Relaxed structures from a DFT study of the perfect 60° dislocation in BN (F-43m)

They can include metastable forms and reference structures, such as a clean host or a free molecule. Learned potentials proposed many of the starting structures, and made any amorphous part.

A clean dipole's atoms and cell (144 B and 144 N atoms), relaxed in r2SCAN:
288
Lattice="12.1677 -12.5714 -0.5446 14.6402 12.5714 0.4759 0 0 5.1053" pbc="T T T"
N 12.759 -11.782 0.036
N 10.122 -9.652 0.118
N 14.563 -9.703 0.109
B 11.621 -9.149 0.116
B 11.645 -2.891 0.142
N 11.528 -1.309 0.092
B 8.653 -0.85 0.135
B 12.941 -0.776 0.073
N 17.238 0.781 0.143
N 11.703 -7.581 0.152
N 16.215 -7.631 0.21
N 7.332 -7.516 0.225
B 13.199 -7.077 0.159
B 8.789 -7.041 0.196
N 8.802 -5.495 0.214
N 13.204 -5.505 0.172
B 10.253 -4.985 0.183
B 14.689 -4.995 0.189
N 10.212 -3.42 0.17
N 14.621 -3.421 0.173
B 7.317 -2.976 0.248
B 16.082 -2.887 0.194
N 7.285 -1.399 0.236
N 15.864 -1.318 0.151
B 17.227 -0.763 0.187
B 17.752 -7.135 0.295
N 17.756 -5.497 0.286
B 5.882 -4.995 0.304
B 19.277 -4.917 0.336
N 5.891 -3.476 0.322
N 19.256 -3.247 0.318
B 18.8 0.75 0.294
B 3.031 -2.902 0.43
B 20.944 -2.728 0.401
N 21.173 -1.148 0.43
B 4.607 -0.876 0.431
N 3.14 -1.364 0.467
B 22.793 -0.692 0.475
N 23.076 0.864 0.531
B 24.579 1.355 0.54
B 20.31 1.612 0.532
N 4.951 0.584 0.557
B 2.15 1.297 0.584
N 20.473 3.091 0.687
B 3.991 3.343 0.707
B 21.916 3.524 0.658
B 19.056 5.582 0.809
N 19.057 7.107 0.828
B 17.678 3.469 0.889
N 17.607 5.067 0.883
B 16.152 7.611 0.927
N 16.198 9.163 0.94
N 7.21 2.701 1.027
B 8.775 3.381 1.046
N 8.665 4.957 0.985
N 13.213 5.003 1.031
B 10.191 5.524 1.004
B 14.692 5.522 0.993
N 10.169 7.111 0.976
N 14.673 7.087 0.968
B 11.708 7.625 0.988
N 11.769 9.194 0.989
B 13.316 9.711 0.99
N 13.471 11.272 1.015
B 14.999 11.801 1.009
N 11.836 2.907 1.124
N 16.252 2.917 1.066
B 13.3 3.435 1.097
B 7.714 1.264 1.191
B 12.013 1.335 1.226
B 12.115 -11.243 1.328
N 10.581 0.79 1.25
N 15.012 0.804 1.311
B 16.466 1.364 1.294
N 12.317 -9.676 1.379
B 13.859 -9.172 1.394
B 9.434 -9.114 1.414
N 13.936 -7.597 1.434
B 10.979 -7.061 1.439
B 12.454 -4.986 1.444
N 12.398 -3.411 1.429
B 9.477 -2.921 1.45
B 13.845 -2.891 1.426
N 9.395 -1.351 1.401
N 13.698 -1.306 1.38
B 10.784 -0.794 1.351
B 15.109 -0.77 1.385
N 9.508 -7.559 1.452
B 15.461 -7.099 1.472
N 10.989 -5.495 1.452
N 15.463 -5.51 1.483
B 8.069 -4.997 1.508
B 16.972 -4.977 1.527
N 8.052 -3.456 1.507
N 16.906 -3.377 1.508
N 18.052 -1.223 1.515
B 6.591 -1.147 1.528
N 6.616 -5.485 1.554
N 20.042 -5.454 1.646
B 5.162 -2.994 1.635
B 18.438 -2.786 1.555
N 19.095 -0.183 1.58
N 3.716 -3.445 1.679
N 21.637 -3.316 1.69
B 23.243 -2.825 1.721
N 5.214 -1.479 1.662
N 23.429 -1.263 1.747
B 20.628 -0.455 1.701
B 2.507 -0.799 1.772
B 24.991 -0.75 1.758
N 2.763 0.747 1.838
N 25.23 0.811 1.802
N 20.983 1.036 1.789
B 4.445 1.203 1.845
B 22.447 1.449 1.824
N 22.61 2.985 1.903
N 4.721 2.791 1.988
B 19.763 3.581 2.02
N 19.79 5.107 2.048
B 21.246 5.563 2.006
N 18.377 3.102 2.137
B 18.329 7.6 2.134
B 6.353 3.223 2.19
N 6.361 4.885 2.167
B 7.878 5.475 2.221
B 16.882 5.547 2.185
N 16.867 7.098 2.182
B 9.418 7.653 2.234
B 15.511 9.697 2.236
B 15.511 3.435 2.334
N 10.958 4.999 2.306
N 15.428 5.005 2.265
B 12.462 5.526 2.297
N 12.442 7.094 2.269
B 13.951 7.61 2.253
N 14.007 9.174 2.256
N 15.645 11.255 2.266
N 9.567 2.867 2.374
N 14.062 2.909 2.396
B 11.055 3.43 2.369
N 8.334 0.701 2.506
N 12.792 0.804 2.544
B 9.789 1.307 2.483
B 14.229 1.342 2.525
N 12.762 -11.782 2.59
N 11.529 -1.31 2.648
B 12.942 -0.776 2.628
N 10.122 -9.652 2.671
N 14.564 -9.704 2.662
B 11.62 -9.149 2.669
N 11.703 -7.58 2.704
B 13.198 -7.077 2.712
B 8.789 -7.04 2.749
N 13.204 -5.505 2.724
B 10.253 -4.985 2.737
B 14.689 -4.995 2.742
N 10.212 -3.419 2.725
N 14.621 -3.421 2.725
B 11.645 -2.891 2.696
B 16.082 -2.887 2.746
N 15.864 -1.318 2.704
B 8.647 -0.859 2.65
B 17.226 -0.766 2.739
N 17.234 0.781 2.693
N 16.215 -7.632 2.763
N 7.332 -7.516 2.777
B 17.752 -7.132 2.846
N 8.802 -5.494 2.767
N 17.756 -5.496 2.838
B 7.317 -2.986 2.809
N 7.29 -1.43 2.771
B 18.787 0.752 2.838
B 5.881 -4.996 2.861
B 19.277 -4.917 2.888
N 5.89 -3.479 2.877
N 19.256 -3.247 2.87
B 3.029 -2.904 2.986
B 20.944 -2.728 2.954
N 3.134 -1.368 3.02
N 21.174 -1.149 2.982
B 4.591 -0.879 2.998
B 22.793 -0.692 3.028
N 4.885 0.586 3.091
N 23.077 0.864 3.083
B 2.155 1.296 3.136
B 24.579 1.354 3.092
B 20.325 1.618 3.086
N 20.475 3.093 3.24
B 21.918 3.526 3.212
B 3.99 3.341 3.258
N 17.606 5.068 3.432
B 19.055 5.582 3.363
N 19.057 7.106 3.381
B 17.676 3.473 3.456
N 8.656 4.948 3.536
B 14.692 5.521 3.545
N 10.167 7.109 3.528
N 14.673 7.086 3.521
B 11.707 7.624 3.54
B 16.151 7.611 3.481
N 11.768 9.194 3.542
N 16.197 9.162 3.494
B 13.316 9.71 3.542
N 7.177 2.673 3.575
N 16.25 2.918 3.619
B 8.732 3.347 3.598
B 13.302 3.435 3.65
N 13.213 5.003 3.584
B 10.186 5.518 3.557
N 13.471 11.272 3.568
B 15 11.8 3.562
N 11.837 2.907 3.676
N 10.573 0.791 3.798
B 7.496 1.018 3.777
B 12.011 1.336 3.775
B 12.113 -11.243 3.88
N 12.317 -9.675 3.931
B 13.859 -9.171 3.946
N 13.699 -1.306 3.933
B 10.774 -0.793 3.903
B 15.11 -0.769 3.938
N 15.014 0.805 3.864
B 16.469 1.365 3.851
B 9.435 -9.114 3.967
N 9.509 -7.559 4.005
N 13.936 -7.597 3.987
B 10.979 -7.061 3.992
B 15.461 -7.099 4.025
N 10.99 -5.496 4.005
N 15.463 -5.51 4.035
B 12.454 -4.987 3.997
N 12.398 -3.411 3.981
B 9.473 -2.913 4.003
B 13.845 -2.892 3.979
N 9.378 -1.338 3.954
N 6.617 -5.486 4.107
B 8.069 -4.998 4.063
B 16.972 -4.976 4.08
N 8.05 -3.451 4.063
N 16.907 -3.376 4.06
B 18.44 -2.785 4.107
N 18.055 -1.22 4.066
B 6.62 -0.844 4.061
N 19.097 -0.177 4.133
N 20.042 -5.454 4.198
N 3.728 -3.431 4.232
N 21.637 -3.316 4.242
B 5.183 -2.951 4.186
N 5.246 -1.435 4.212
B 23.243 -2.825 4.273
N 23.429 -1.263 4.299
B 2.507 -0.801 4.328
B 24.99 -0.75 4.311
B 20.629 -0.453 4.252
N 20.987 1.037 4.34
N 2.77 0.745 4.397
N 25.229 0.811 4.355
B 4.456 1.199 4.41
B 22.448 1.449 4.376
N 4.72 2.789 4.544
N 22.611 2.985 4.456
B 19.752 3.581 4.575
N 19.791 5.107 4.601
B 21.245 5.562 4.56
N 18.371 3.1 4.686
B 6.34 3.229 4.71
N 6.359 4.885 4.718
B 16.883 5.548 4.738
N 16.87 7.1 4.735
B 18.334 7.609 4.687
N 15.429 5.006 4.818
B 7.878 5.474 4.769
B 12.462 5.527 4.849
N 12.442 7.094 4.821
B 13.951 7.61 4.805
B 9.418 7.652 4.786
N 14.006 9.174 4.809
B 15.51 9.697 4.789
N 15.645 11.255 4.82
N 9.57 2.871 4.923
N 14.061 2.909 4.949
B 11.055 3.432 4.917
B 15.511 3.435 4.886
N 10.959 5.001 4.858
B 9.803 1.313 5.033
N 8.38 0.714 5.098
N 12.789 0.804 5.095
B 14.228 1.342 5.077

A clean dipole's atoms and cell (144 B and 144 N atoms), relaxed in r2SCAN:
288
Lattice="12.072 -12.5997 -0.5499 14.5781 12.5997 0.4831 0 0 5.1053" pbc="T T T"
N 7.212 -0.609 0.033
N 15.882 -0.244 -0.049
B 14.772 -3.947 0.147
N 10.274 -2.409 0.116
N 14.664 -2.371 0.085
B 11.678 -1.859 0.055
B 16.112 -1.823 0.07
N 13.143 -10.767 0.155
B 14.72 -10.271 0.168
B 10.26 -10.206 0.194
N 10.361 -8.653 0.222
N 14.8 -8.69 0.194
B 16.328 -8.184 0.224
B 11.846 -8.136 0.201
N 11.87 -6.574 0.203
N 16.342 -6.585 0.222
B 13.346 -6.051 0.187
N 13.308 -4.479 0.158
N 17.82 -4.426 0.229
B 10.362 -3.977 0.183
N 19.259 -2.206 0.226
N 7.499 -6.571 0.324
B 8.952 -6.064 0.268
B 17.845 -6.033 0.258
N 8.936 -4.531 0.255
B 19.336 -3.823 0.274
B 7.431 -2.041 0.268
B 6.037 -4.079 0.409
N 6.051 -2.59 0.446
N 4.58 -4.537 0.457
B 21.201 -1.684 0.488
B 3.344 -1.892 0.568
N 25.865 -0.256 0.596
N 21.599 -0.177 0.635
B 23.068 0.334 0.634
N 3.656 -0.328 0.657
B 5.231 0.161 0.693
B 0.82 0.27 0.663
N 23.355 1.887 0.701
N 5.63 1.706 0.771
B 20.573 2.568 0.834
N 20.604 4.061 0.84
B 22.059 4.515 0.792
B 19.381 0.618 0.941
N 19.159 2.093 0.912
B 7.368 2.24 0.903
N 7.295 3.855 0.892
B 8.818 4.44 0.941
N 8.794 6.05 0.923
B 19.143 6.549 0.917
B 16.339 2.403 1.049
N 11.851 3.947 1.025
N 16.263 3.97 1.008
B 13.322 4.475 1.028
B 17.696 4.52 0.96
N 13.295 6.051 1.016
N 17.683 6.054 0.959
B 10.304 6.589 0.976
B 14.774 6.57 1.013
N 14.81 8.138 1.029
N 10.324 8.19 0.991
B 11.858 8.689 1.033
B 16.301 8.652 1.019
N 10.485 1.824 1.06
N 14.924 1.857 1.097
B 11.945 2.367 1.067
N 16.417 10.214 1.06
N 11.961 10.275 1.08
B 13.549 10.776 1.093
N 9.287 -0.328 1.184
N 13.688 -0.264 1.224
N 18.106 -0.152 1.2
B 10.688 0.238 1.16
B 15.106 0.277 1.193
B 13.878 -1.845 1.325
B 12.471 -10.225 1.442
N 15.548 -4.466 1.449
B 12.551 -3.957 1.421
N 12.45 -2.382 1.356
N 16.933 -2.325 1.404
B 9.517 -1.902 1.38
B 18.424 -1.72 1.386
N 10.942 -10.738 1.451
N 12.563 -8.662 1.468
B 14.072 -8.152 1.469
B 9.653 -8.121 1.515
N 9.68 -6.581 1.523
N 14.091 -6.576 1.469
B 11.138 -6.053 1.484
B 15.584 -6.051 1.478
N 11.108 -4.492 1.458
B 17.034 -3.909 1.464
N 8.154 -2.504 1.526
N 18.605 -6.575 1.566
B 6.765 -6.074 1.632
N 6.765 -4.566 1.648
N 20.109 -4.383 1.602
B 8.204 -4.037 1.556
B 21.647 -3.872 1.71
B 3.879 -4.001 1.765
N 3.959 -2.464 1.811
N 21.722 -2.273 1.787
B 5.399 -2.042 1.791
B 23.37 -1.79 1.841
B 20.795 0.483 1.831
N 5.734 -0.527 1.948
N 1.416 -0.286 1.915
N 23.656 -0.218 1.915
B 25.309 0.316 1.887
B 3.039 0.206 1.972
N 3.333 1.786 2.005
B 4.953 2.269 2.04
B 22.682 2.441 1.996
N 22.769 3.979 2.037
N 21.249 1.981 2.053
N 5.001 3.87 2.07
B 6.534 4.406 2.13
N 8.184 1.758 2.244
B 18.468 2.49 2.237
N 18.427 4.027 2.222
B 19.872 4.541 2.153
N 19.874 6.051 2.165
B 8.035 6.593 2.165
N 17.088 1.898 2.33
B 9.688 2.34 2.286
N 9.595 3.925 2.252
N 14.072 3.954 2.312
B 11.087 4.47 2.28
B 15.522 4.484 2.289
N 15.5 6.048 2.28
N 11.057 6.057 2.267
B 12.555 6.576 2.289
B 16.961 6.571 2.254
N 16.991 8.116 2.274
N 12.587 8.155 2.305
B 14.102 8.665 2.316
B 8.463 0.191 2.351
B 17.314 0.329 2.446
N 12.723 1.845 2.374
B 14.162 2.378 2.356
N 14.218 10.236 2.353
B 15.76 10.756 2.355
N 11.485 -0.278 2.484
N 15.903 -0.242 2.505
B 12.902 0.262 2.462
N 14.666 -2.368 2.637
B 11.68 -1.86 2.607
B 16.117 -1.82 2.622
N 7.138 -0.501 2.592
N 13.141 -10.768 2.709
B 14.712 -10.264 2.721
B 10.294 -10.172 2.745
N 14.796 -8.684 2.748
B 13.347 -6.049 2.739
N 13.309 -4.477 2.71
B 10.364 -3.981 2.735
B 14.773 -3.946 2.7
N 10.279 -2.413 2.667
N 10.37 -8.64 2.774
B 16.325 -8.181 2.777
B 11.852 -8.129 2.754
N 11.873 -6.57 2.755
N 16.34 -6.585 2.775
B 8.953 -6.071 2.818
B 17.842 -6.037 2.81
N 8.939 -4.541 2.804
N 17.816 -4.435 2.782
B 19.322 -3.852 2.827
N 19.274 -2.258 2.797
B 7.421 -2.03 2.834
N 7.497 -6.578 2.876
N 4.581 -4.53 3.01
B 6.039 -4.076 2.965
N 6.052 -2.578 3.005
B 20.846 -1.724 3.042
B 3.306 -1.879 3.127
N 25.897 -0.255 3.148
N 3.512 -0.41 3.206
N 20.739 -0.184 3.222
B 0.83 0.266 3.216
B 23.377 0.459 3.183
B 5.936 0.197 3.261
N 5.784 1.737 3.325
N 23.385 1.921 3.252
B 22.056 4.504 3.343
B 20.585 2.524 3.372
N 7.312 3.877 3.444
N 20.601 4.036 3.392
N 19.198 1.986 3.487
B 7.369 2.281 3.455
B 8.82 4.449 3.494
B 17.693 4.53 3.507
N 8.797 6.056 3.476
N 17.681 6.061 3.51
B 10.305 6.589 3.528
B 19.143 6.553 3.469
N 10.329 8.183 3.543
N 10.482 1.824 3.613
N 14.922 1.858 3.647
B 11.944 2.367 3.621
B 16.337 2.403 3.601
N 11.85 3.947 3.578
N 16.261 3.973 3.559
B 13.321 4.475 3.581
N 13.293 6.05 3.57
B 14.772 6.569 3.566
N 14.804 8.133 3.582
B 16.29 8.649 3.573
B 11.867 8.68 3.585
N 16.391 10.193 3.613
N 11.988 10.256 3.632
B 13.567 10.772 3.645
N 9.279 -0.324 3.725
B 10.684 0.239 3.708
B 15.107 0.277 3.742
N 13.688 -0.264 3.774
N 18.094 -0.198 3.789
N 12.449 -2.382 3.909
B 9.517 -1.908 3.925
B 13.878 -1.845 3.877
B 19.386 0.497 3.851
N 10.941 -10.739 4.003
B 12.471 -10.225 3.997
N 12.563 -8.663 4.021
B 14.072 -8.152 4.023
N 14.09 -6.577 4.023
B 11.138 -6.052 4.038
B 15.583 -6.053 4.032
N 11.107 -4.491 4.012
N 15.545 -4.47 4.003
B 12.551 -3.956 3.974
B 17.029 -3.916 4.018
N 16.925 -2.34 3.956
B 18.412 -1.76 3.972
B 9.654 -8.118 4.072
N 9.68 -6.578 4.078
N 18.605 -6.575 4.121
B 8.208 -4.047 4.098
N 8.165 -2.531 4.058
B 6.765 -6.076 4.182
N 6.766 -4.57 4.197
N 20.11 -4.383 4.156
B 3.883 -3.997 4.319
B 21.653 -3.87 4.252
N 21.732 -2.273 4.295
B 5.411 -2.021 4.336
B 23.371 -1.79 4.34
N 3.966 -2.455 4.366
N 23.652 -0.221 4.416
B 25.313 0.317 4.437
N 1.416 -0.286 4.493
B 3.05 0.204 4.461
N 3.337 1.786 4.529
N 5.861 -0.493 4.581
B 20.897 0.515 4.635
N 21.261 1.999 4.612
B 4.958 2.269 4.588
B 22.693 2.45 4.575
N 5.003 3.871 4.614
N 22.771 3.983 4.591
B 6.534 4.406 4.682
B 19.872 4.541 4.698
N 19.874 6.051 4.714
B 8.036 6.594 4.721
N 8.165 1.747 4.798
B 9.681 2.332 4.841
B 18.45 2.524 4.778
N 9.591 3.921 4.805
N 18.421 4.041 4.755
B 11.086 4.468 4.834
B 15.524 4.484 4.842
N 15.501 6.048 4.833
N 11.056 6.056 4.822
B 12.555 6.576 4.844
B 16.962 6.571 4.807
N 16.993 8.117 4.828
B 8.42 0.159 4.924
N 12.724 1.845 4.926
N 17.08 1.9 4.876
B 14.163 2.377 4.909
N 14.073 3.954 4.865
N 12.586 8.154 4.862
B 14.101 8.665 4.871
N 14.217 10.235 4.913
B 15.758 10.757 4.91
N 11.482 -0.279 5.036
B 12.902 0.262 5.013
B 17.277 0.317 5.009

A clean dipole's atoms and cell (144 B and 144 N atoms, net moment 2 μB), relaxed in r2SCAN:
288
Lattice="12.234 -12.5624 -0.4602 14.7079 12.5624 0.6734 0 0 5.1053" pbc="T T T"
B 12.436 -0.792 0.148
N 7.879 0.676 0.103
N 12.33 -11.773 0.177
N 14.118 -9.699 0.248
B 11.147 -2.909 0.24
N 11.023 -1.334 0.181
N 15.399 -1.289 0.191
B 8.147 -0.884 0.235
B 16.85 -0.702 0.159
N 9.67 -9.644 0.257
B 15.723 -9.224 0.308
B 11.178 -9.133 0.251
N 11.23 -7.583 0.277
B 8.288 -7.061 0.313
B 12.738 -7.07 0.285
N 8.293 -5.528 0.319
N 12.726 -5.507 0.288
B 9.755 -5.003 0.29
B 14.221 -4.984 0.306
N 9.709 -3.449 0.269
N 14.138 -3.413 0.272
B 6.807 -3.004 0.339
B 15.61 -2.855 0.279
N 6.783 -1.443 0.328
N 15.759 -7.626 0.351
B 17.301 -7.128 0.449
N 17.294 -5.495 0.432
B 5.359 -5.028 0.394
N 5.372 -3.511 0.405
B 18.808 -4.915 0.501
N 18.797 -3.275 0.474
N 2.635 -1.381 0.531
B 4.117 -0.888 0.496
N 4.449 0.572 0.618
B 1.666 1.294 0.639
B 20.4 -2.805 0.677
N 25.264 -1.293 0.81
N 20.533 -1.248 0.814
B 22.639 -0.613 0.839
N 22.771 0.873 0.903
B 24.26 1.385 0.89
B 19.973 1.461 1.02
N 20.046 2.995 1.033
B 21.488 3.48 0.996
N 21.526 5.003 1.015
N 18.605 1.014 1.135
N 6.706 2.679 1.12
B 8.254 3.356 1.148
B 17.147 3.485 1.148
N 8.152 4.939 1.095
N 17.122 5.031 1.137
B 9.675 5.5 1.143
B 18.586 5.527 1.096
N 9.661 7.09 1.139
N 18.596 7.054 1.106
N 11.311 2.894 1.236
N 15.716 2.938 1.206
B 12.773 3.426 1.226
N 12.703 4.999 1.194
B 14.184 5.519 1.185
N 14.18 7.083 1.186
B 11.195 7.603 1.18
B 15.673 7.594 1.171
N 15.729 9.145 1.192
N 11.257 9.19 1.211
B 17.223 9.646 1.169
B 12.831 9.695 1.226
N 10.056 0.766 1.342
N 14.411 0.813 1.319
B 7.204 1.233 1.295
B 11.476 1.314 1.313
B 15.819 1.359 1.264
B 14.596 11.8 1.263
B 10.275 -0.819 1.441
B 14.625 -0.771 1.427
B 11.712 -11.221 1.47
N 11.871 -9.668 1.515
B 13.423 -9.162 1.53
N 11.904 -3.425 1.529
B 8.971 -2.95 1.547
B 13.358 -2.892 1.52
N 8.893 -1.39 1.495
N 13.201 -1.317 1.453
N 17.565 -1.211 1.483
B 8.968 -9.112 1.551
N 9.016 -7.576 1.574
N 13.474 -7.594 1.565
B 10.501 -7.064 1.56
B 15.008 -7.089 1.607
N 10.496 -5.512 1.564
N 14.993 -5.505 1.608
B 7.557 -5.028 1.609
B 11.972 -4.99 1.556
N 7.541 -3.497 1.601
N 16.426 -3.37 1.613
B 17.953 -2.726 1.629
B 6.09 -1.185 1.615
N 6.093 -5.53 1.651
B 16.508 -4.961 1.657
B 4.647 -3.017 1.713
N 4.707 -1.505 1.735
N 19.591 -5.465 1.837
B 2.021 -0.804 1.834
B 21.13 -4.943 1.932
N 2.255 0.736 1.891
B 3.958 1.193 1.91
N 21.173 -3.34 1.971
B 22.774 -2.855 2.029
N 4.21 2.785 2.05
N 23.018 -1.259 2.1
B 24.706 -0.713 2.1
B 20.442 -0.546 2.115
N 24.891 0.823 2.148
N 20.679 0.917 2.24
B 22.106 1.427 2.207
N 22.203 2.949 2.246
N 5.846 4.878 2.247
B 5.851 3.206 2.279
B 19.309 3.499 2.343
B 7.361 5.461 2.321
B 20.79 5.511 2.313
B 17.925 1.42 2.432
N 17.873 3.004 2.407
N 10.447 4.983 2.446
N 19.324 5.026 2.35
B 16.388 5.53 2.428
N 16.39 7.074 2.433
B 17.866 7.563 2.404
N 17.901 9.09 2.423
N 16.546 0.862 2.547
N 9.046 2.843 2.478
N 13.531 2.911 2.514
B 10.53 3.408 2.487
B 14.977 3.442 2.483
N 14.923 5.008 2.458
B 11.948 5.512 2.462
N 11.939 7.088 2.461
B 13.455 7.599 2.469
N 13.518 9.169 2.492
B 15.051 9.683 2.485
N 15.205 11.24 2.522
N 7.821 0.66 2.606
N 12.242 0.793 2.612
B 9.26 1.277 2.582
B 13.663 1.329 2.579
N 12.334 -11.774 2.731
N 11.024 -1.334 2.737
N 15.399 -1.289 2.743
B 8.139 -0.896 2.738
B 12.437 -0.792 2.703
B 16.85 -0.702 2.712
N 14.12 -9.701 2.801
N 9.67 -9.644 2.809
B 11.178 -9.133 2.803
N 11.23 -7.582 2.829
B 12.738 -7.07 2.838
N 12.726 -5.507 2.841
B 9.755 -5.003 2.845
N 9.709 -3.449 2.825
N 14.138 -3.413 2.825
B 11.147 -2.909 2.794
B 15.609 -2.855 2.832
B 15.722 -9.226 2.857
N 15.759 -7.627 2.904
B 8.288 -7.061 2.866
N 8.293 -5.526 2.873
B 14.221 -4.984 2.858
B 6.806 -3.015 2.9
N 6.787 -1.478 2.854
B 17.301 -7.125 2.999
N 17.294 -5.494 2.985
B 5.358 -5.03 2.952
N 5.371 -3.515 2.961
N 18.797 -3.274 3.027
B 18.808 -4.915 3.054
N 2.628 -1.384 3.085
B 4.102 -0.879 3.068
N 4.384 0.578 3.142
B 20.401 -2.805 3.23
B 1.675 1.293 3.193
N 25.264 -1.293 3.362
N 20.534 -1.248 3.367
B 22.638 -0.613 3.392
B 24.26 1.385 3.443
N 22.771 0.873 3.456
B 21.488 3.48 3.548
B 19.973 1.461 3.573
N 20.046 2.995 3.585
N 8.143 4.93 3.646
N 21.526 5.004 3.568
N 18.605 1.014 3.687
N 6.656 2.662 3.66
B 8.202 3.316 3.699
B 17.147 3.484 3.701
N 12.703 4.999 3.747
N 17.121 5.03 3.69
B 9.668 5.493 3.696
B 14.184 5.519 3.738
B 18.586 5.527 3.65
N 9.659 7.088 3.691
N 14.18 7.083 3.739
N 18.595 7.053 3.66
B 11.194 7.602 3.733
B 15.673 7.594 3.724
N 15.728 9.145 3.745
B 17.22 9.645 3.726
B 15.82 1.359 3.818
N 11.313 2.893 3.788
N 15.716 2.938 3.759
B 12.774 3.425 3.778
N 11.256 9.19 3.763
B 12.831 9.695 3.778
B 14.598 11.8 3.816
N 10.045 0.766 3.888
N 14.412 0.813 3.872
B 6.958 0.884 3.901
B 11.473 1.314 3.861
B 11.711 -11.221 4.022
N 8.871 -1.373 4.048
N 13.203 -1.317 4.006
N 17.565 -1.211 4.036
B 10.264 -0.818 3.993
B 14.626 -0.771 3.98
N 11.871 -9.668 4.067
B 13.423 -9.161 4.083
B 8.968 -9.112 4.104
N 9.016 -7.576 4.127
N 13.474 -7.594 4.117
B 10.501 -7.064 4.113
N 10.497 -5.513 4.116
B 11.972 -4.99 4.108
N 11.905 -3.426 4.082
B 8.966 -2.94 4.1
B 13.358 -2.892 4.072
B 6.142 -0.817 4.142
B 15.008 -7.089 4.16
N 6.094 -5.531 4.204
N 14.993 -5.505 4.16
B 7.556 -5.028 4.164
B 16.508 -4.961 4.21
N 7.538 -3.49 4.157
N 16.426 -3.37 4.165
B 17.953 -2.726 4.181
B 4.675 -2.964 4.263
N 4.748 -1.446 4.285
N 19.591 -5.466 4.389
B 2.02 -0.806 4.389
B 21.13 -4.943 4.484
N 21.173 -3.34 4.524
N 2.262 0.733 4.456
B 3.977 1.185 4.459
B 22.774 -2.855 4.582
N 4.209 2.783 4.606
N 23.018 -1.259 4.652
B 24.705 -0.713 4.653
B 20.442 -0.546 4.668
N 24.891 0.823 4.7
N 20.679 0.917 4.793
B 22.106 1.427 4.76
N 22.203 2.949 4.798
B 5.829 3.217 4.784
N 5.842 4.878 4.8
B 19.309 3.499 4.895
N 19.325 5.025 4.903
B 7.36 5.46 4.869
B 20.791 5.51 4.866
B 17.925 1.42 4.985
N 9.05 2.848 5.027
N 17.873 3.004 4.959
B 10.531 3.411 5.034
B 14.977 3.442 5.036
N 10.448 4.985 4.998
N 14.924 5.009 5.011
B 11.948 5.513 5.014
B 16.39 5.532 4.981
N 11.939 7.088 5.013
N 16.393 7.078 4.986
B 13.454 7.599 5.021
B 17.873 7.573 4.957
N 17.914 9.107 4.976
N 13.518 9.169 5.045
B 15.049 9.683 5.038
N 16.546 0.862 5.099
B 9.28 1.286 5.132
B 13.661 1.329 5.131
N 13.53 2.911 5.067
N 15.204 11.24 5.076
N 12.239 0.793 5.163
